Relaxed surfaces of O2Sr2K5 (I-42m)

Miller indices refer to the conventional cell with roughly a = 5.1 Å, c = 139.8 Å. A slab's termination, or an adsorbate's site, needn't be the most stable one. Unless it was free, the lattice is the bulk crystal's, which may come from another functional.

A (001) slab (20 K, 8 O and 8 Sr atoms), relaxed in r2SCAN with the first 26 atoms held:
36
Lattice="5.0885 0 0 0 5.0885 0 0 0 83.0437" pbc="T T F"
K 0 0 13.709
K 2.544 2.544 16.608
K 0 0 19.527
K 2.544 2.544 22.487
K 0 0 25.434
K 2.544 2.544 28.36
K 0 0 31.289
K 2.544 2.544 34.226
K 0 0 37.162
K 2.544 2.544 40.1
K 0 0 43.029
K 2.544 2.544 45.954
K 0 0 48.901
K 2.544 2.544 51.861
K 0 0 54.78
K 2.544 2.544 57.679
K 0 0 60.624
K 2.544 2.544 63.608
Sr 1.264 1.264 67.514
Sr 3.825 3.825 67.514
O 3.803 1.285 67.584
O 1.285 3.803 67.584
O 1.269 1.269 70.055
Sr 3.814 1.274 70.09
Sr 1.274 3.814 70.09
O 3.82 3.82 70.055
K 0 0 7.795
K 2.544 2.544 10.786
Sr 1.271 1.271 72.688
O 3.815 1.273 72.724
O 1.273 3.815 72.724
Sr 3.817 3.817 72.688
O 1.272 1.272 75.192
O 3.817 3.817 75.192
Sr 3.816 1.272 75.26
Sr 1.272 3.816 75.26

A (001) slab (40 K, 16 O and 16 Sr atoms), relaxed in r2SCAN with the first 68 atoms held:
72
Lattice="5.0885 0 0 0 10.1771 0 0 0 86.949" pbc="T T F"
K 0 0 13.709
K 0 5.089 13.709
K 2.544 2.544 16.608
K 2.544 7.633 16.608
K 0 0 19.527
K 0 5.089 19.527
K 2.544 2.544 22.487
K 2.544 7.633 22.487
K 0 0 25.434
K 0 5.089 25.434
K 2.544 2.544 28.36
K 2.544 7.633 28.36
K 0 0 31.289
K 0 5.089 31.289
K 2.544 2.544 34.226
K 2.544 7.633 34.226
K 0 0 37.162
K 0 5.089 37.162
K 2.544 2.544 40.1
K 2.544 7.633 40.1
K 0 0 43.029
K 0 5.089 43.029
K 2.544 2.544 45.954
K 2.544 7.633 45.954
K 0 0 48.901
K 0 5.089 48.901
K 2.544 2.544 51.861
K 2.544 7.633 51.861
K 0 0 54.78
K 0 5.089 54.78
K 2.544 2.544 57.679
K 2.544 7.633 57.679
K 0 0 60.624
K 0 5.089 60.624
K 2.544 2.544 63.608
K 2.544 7.633 63.608
Sr 3.825 1.264 67.514
Sr 1.264 3.825 67.514
Sr 3.825 6.352 67.514
Sr 1.264 8.913 67.514
O 1.285 1.285 67.584
O 3.803 3.803 67.584
O 1.285 6.374 67.584
O 3.803 8.892 67.584
Sr 1.274 1.274 70.09
O 3.82 1.269 70.055
O 1.269 3.82 70.055
Sr 3.814 3.814 70.09
Sr 1.274 6.363 70.09
O 3.82 6.357 70.055
O 1.269 8.908 70.055
Sr 3.814 8.903 70.09
O 1.269 1.269 72.723
Sr 3.814 1.274 72.688
Sr 1.274 3.814 72.688
O 3.82 3.82 72.723
O 1.269 6.357 72.723
Sr 3.814 6.363 72.688
Sr 1.274 8.903 72.688
O 3.82 8.908 72.723
O 3.803 1.285 75.193
O 1.285 3.803 75.193
O 3.803 6.374 75.193
O 1.285 8.892 75.193
Sr 1.264 1.264 75.264
Sr 3.825 3.825 75.264
Sr 1.264 6.352 75.264
Sr 3.825 8.913 75.264
K 0.001 10.173 7.964
K 2.543 2.632 10.749
K 2.545 7.545 10.753
K 1.307 3.794 78.403
